Relaxed structures: P2/c ScTaO4(010) on Pna21 MgSiN2(010)

1 cell of ScTaO4(010) on 1 of MgSiN2(010), with [100] along [001]; the film is strained by +4.6% and +1.9% in the plane and −2.8% along its normal. The learned potential PET-MAD placed the film on the substrate, for up to three pairs of terminations. DFT then relaxed up to 6 Å on each side of the interface, with the rest of the substrate held and the rest of the film rigid, and the same atoms of each slab alone.

The interface (12 Mg, 24 N, 32 O, 8 Sc, 12 Si and 8 Ta atoms), relaxed in r2SCAN+rVV10:
96
Lattice="4.9739 0 0 0 5.2609 0 0 0 53.76" pbc="T T F"
N 0.668 2.891 6.953
Mg 4.923 4.757 7.108
Si 2.206 3.144 7.433
N 2.91 4.677 7.374
N 2.884 2.048 8.557
Si 2.416 0.367 8.742
Mg 4.939 2.175 8.725
N 0.69 0.256 8.927
N 3.176 5.019 10.181
Mg 2.484 3.079 10.38
Si 4.907 4.893 10.36
N 0.373 3.203 10.554
N 0.381 0.576 11.773
Mg 2.485 0.441 11.988
Si 4.909 2.261 11.971
N 3.18 2.373 12.163
N 0.694 2.888 13.396
Si 2.422 3 13.588
Mg 4.971 4.82 13.571
N 2.87 4.688 13.781
N 2.87 2.057 15.001
Si 2.422 0.37 15.193
Mg 4.971 2.189 15.21
N 0.694 0.257 15.386
N 3.18 5.004 16.618
Mg 2.485 3.072 16.794
Si 4.909 4.891 16.811
N 0.383 3.204 17.003
N 0.383 0.573 18.223
Mg 2.485 0.441 18.433
Si 4.909 2.261 18.416
N 3.18 2.373 18.608
N 0.694 2.888 19.841
Si 2.423 3 20.036
Mg 4.966 4.818 20.009
N 2.866 4.688 20.218
N 2.866 2.058 21.457
Si 2.415 0.363 21.63
Mg 0.001 2.192 21.645
N 0.685 0.257 21.817
N 3.172 4.982 23.044
Mg 2.494 3.051 23.286
Si 4.896 4.909 23.251
N 0.394 3.233 23.449
N 0.406 0.599 24.616
Mg 2.442 0.432 24.832
Si 4.878 2.247 24.758
N 3.196 2.289 25.135
O 0.683 2.519 26.223
O 3.363 4.628 26.181
Ta 2.436 3.146 26.924
Sc 4.717 0.64 26.963
O 1.146 4.608 27.547
O 3.092 1.565 27.825
O 3.192 3.97 28.712
O 0.668 1.578 28.772
Ta 1.897 0.168 29.263
Sc 4.361 2.695 29.941
O 0.656 4.478 30.311
O 3.233 0.952 30.386
O 0.617 1.898 31.586
O 3.253 3.526 31.589
Sc 4.42 0.082 31.91
Ta 1.933 2.713 32.705
O 2.987 1.062 33.096
O 0.884 4.367 33.096
O 0.88 1.733 34.297
O 2.986 3.691 34.3
Ta 1.932 0.082 34.689
Sc 4.419 2.711 35.485
O 3.252 0.897 35.807
O 0.616 4.527 35.807
O 0.617 1.898 37.103
O 3.253 3.526 37.106
Sc 4.42 0.082 37.427
Ta 1.933 2.713 38.223
O 2.987 1.062 38.613
O 0.884 4.367 38.613
O 0.88 1.733 39.814
O 2.986 3.691 39.818
Ta 1.932 0.082 40.206
Sc 4.419 2.711 41.002
O 3.252 0.897 41.324
O 0.616 4.527 41.324
O 0.617 1.889 42.604
O 3.251 3.536 42.608
Sc 4.42 0.083 42.96
Ta 1.934 2.712 43.7
O 2.994 1.094 44.123
O 0.873 4.336 44.123
O 0.827 1.691 45.312
O 3.026 3.726 45.318
Ta 1.923 0.077 45.8
Sc 4.412 2.703 46.282
O 3.119 1.091 46.826
O 0.727 4.325 46.823

The strained slab of P2/c ScTaO4(010) alone (32 O, 8 Sc and 8 Ta atoms), relaxed in r2SCAN+rVV10:
48
Lattice="4.9739 0 0 0 5.2609 0 0 0 34.56" pbc="T T F"
O 0.731 1.696 6.913
O 3.125 3.717 6.913
Sc 4.414 0.071 7.442
Ta 1.927 2.705 7.937
O 3.027 1.087 8.415
O 0.832 4.327 8.417
O 0.876 1.704 9.616
O 2.991 3.715 9.615
Ta 1.933 0.077 10.029
Sc 4.42 2.709 10.777
O 3.251 0.899 11.124
O 0.616 4.519 11.125
O 0.616 1.894 12.41
O 3.252 3.523 12.413
Sc 4.419 0.078 12.734
Ta 1.932 2.709 13.529
O 2.986 1.058 13.92
O 0.883 4.364 13.92
O 0.879 1.73 15.121
O 2.985 3.688 15.125
Ta 1.931 0.079 15.513
Sc 4.418 2.707 16.309
O 3.251 0.893 16.631
O 0.615 4.524 16.631
O 0.616 1.894 17.927
O 3.252 3.523 17.931
Sc 4.419 0.078 18.252
Ta 1.932 2.709 19.047
O 2.986 1.058 19.437
O 0.883 4.364 19.437
O 0.879 1.73 20.639
O 2.985 3.688 20.642
Ta 1.931 0.079 21.03
Sc 4.418 2.707 21.826
O 3.251 0.893 22.148
O 0.615 4.524 22.148
O 0.616 1.885 23.428
O 3.25 3.533 23.432
Sc 4.419 0.079 23.784
Ta 1.933 2.708 24.524
O 2.993 1.091 24.947
O 0.872 4.333 24.947
O 0.826 1.688 26.136
O 3.025 3.722 26.142
Ta 1.922 0.074 26.624
Sc 4.41 2.699 27.106
O 3.118 1.087 27.65
O 0.726 4.322 27.647

The interface (12 Mg, 24 N, 32 O, 8 Sc, 12 Si and 8 Ta atoms), relaxed in r2SCAN+rVV10:
96
Lattice="4.9739 0 0 0 5.2609 0 0 0 53.76" pbc="T T F"
N 2.893 2.103 6.774
Mg 4.916 2.171 6.931
N 0.722 0.272 7.17
Si 2.347 0.647 7.267
N 3.202 4.99 8.397
Mg 2.475 3.116 8.508
Si 4.932 4.886 8.569
N 0.377 3.203 8.751
N 0.383 0.575 9.99
Mg 2.491 0.452 10.232
Si 4.906 2.266 10.167
N 3.179 2.385 10.361
N 0.697 2.888 11.595
Si 2.422 3 11.79
Mg 4.971 4.82 11.773
N 2.87 4.688 11.982
N 2.87 2.057 13.202
Si 2.422 0.37 13.395
Mg 4.971 2.189 13.412
N 0.694 0.257 13.587
N 3.18 5.004 14.82
Mg 2.485 3.072 14.995
Si 4.909 4.891 15.012
N 0.383 3.204 15.205
N 0.383 0.573 16.425
Mg 2.485 0.441 16.635
Si 4.909 2.261 16.618
N 3.18 2.373 16.81
N 0.694 2.888 18.043
Si 2.422 3 18.235
Mg 4.971 4.82 18.218
N 2.87 4.688 18.428
N 2.87 2.057 19.648
Si 2.423 0.369 19.842
Mg 4.971 2.194 19.857
N 0.694 0.261 20.02
N 3.181 5.003 21.271
Si 4.914 4.904 21.445
Mg 2.488 3.055 21.456
N 0.367 3.217 21.648
N 0.424 0.611 22.83
Mg 2.518 0.418 23.119
Si 4.916 2.282 23.078
N 3.185 2.318 23.298
N 0.687 2.95 24.467
Si 2.37 3.068 24.607
Mg 0.074 4.902 24.562
N 2.961 4.643 24.881
O 2.593 2.43 26.224
O 0.062 0.569 26.314
Sc 3.537 4.362 26.833
Ta 1.129 1.699 27.308
O 0.163 3.336 27.733
O 2.259 0.169 27.912
O 2.29 2.789 28.918
O 0.103 0.751 28.962
Ta 1.173 4.357 29.389
Sc 3.63 1.71 30.133
O 4.805 3.526 30.456
O 2.459 5.169 30.526
O 4.814 0.897 31.764
O 2.476 2.525 31.767
Sc 3.642 4.341 32.089
Ta 1.155 1.712 32.884
O 2.21 0.061 33.274
O 0.106 3.366 33.274
O 0.102 0.732 34.475
O 2.208 2.69 34.479
Ta 1.154 4.342 34.867
Sc 3.641 1.71 35.663
O 4.813 3.526 35.985
O 2.474 5.157 35.985
O 4.814 0.897 37.282
O 2.476 2.525 37.285
Sc 3.642 4.341 37.606
Ta 1.155 1.712 38.401
O 2.21 0.061 38.792
O 0.106 3.366 38.791
O 0.102 0.732 39.993
O 2.208 2.69 39.996
Ta 1.154 4.342 40.384
Sc 3.641 1.71 41.181
O 4.813 3.526 41.503
O 2.474 5.157 41.502
O 4.814 0.888 42.782
O 2.474 2.535 42.786
Sc 3.643 4.343 43.138
Ta 1.156 1.71 43.878
O 2.217 0.093 44.301
O 0.095 3.335 44.301
O 0.05 0.69 45.49
O 2.249 2.725 45.496
Ta 1.145 4.337 45.978
Sc 3.634 1.702 46.461
O 2.342 0.089 47.004
O 4.923 3.324 47.002
